Relaxed crystal structures

Ti2MnCo3 (R-3m), relaxed in r2SCAN:
{"group": "R-3m", "cell": {"a": 4.781, "c": 11.714}, "sites": [["Mn", "3a", 0, 0, 0], ["Co", "9d", 0.5, 0, 0.5], ["Ti", "6c", 0, 0, 0.375]]}

Ti2Mn3Co (P63/mmc), no spin, relaxed in r2SCAN:
{"group": "P6_3/mmc", "cell": {"a": 4.604, "c": 7.985}, "sites": [["Ti", "4f", "1/3", "2/3", 0.0682], ["Co", "2a", 0, 0, 0], ["Mn", "6h", 0.8288, 0.6576, 0.25]]}

ScMnCo (P4122), relaxed in r2SCAN:
{"group": "P4_122", "cell": {"a": 5.039, "c": 7.119}, "sites": [["Mn", "4a", 0, 0.268, 0], ["Co", "4b", 0.5, 0.2618, 0], ["Sc", "4c", 0.2511, 0.2511, 0.375]]}

ScMnCo (Cmcm), relaxed in r2SCAN:
{"group": "Cmcm", "cell": {"a": 5.325, "b": 8.416, "c": 8.117}, "sites": [["Sc", "8f", 0, 0.3239, 0.0592], ["Co", "4a", 0, 0, 0], ["Co", "4c", 0, 0.8286, 0.25], ["Mn", "8g", 0.2506, 0.0748, 0.25]]}

ScMnCo (P4mm), relaxed in r2SCAN:
{"group": "P4mm", "cell": {"a": 3.126, "c": 9.59}, "sites": [["Sc", "1a", 0, 0, 0], ["Co", "1b", 0.5, 0.5, 0.1528], ["Sc", "1a", 0, 0, 0.3244], ["Co", "1b", 0.5, 0.5, 0.4917], ["Mn", "1a", 0, 0, 0.6259], ["Mn", "1b", 0.5, 0.5, 0.7735]]}
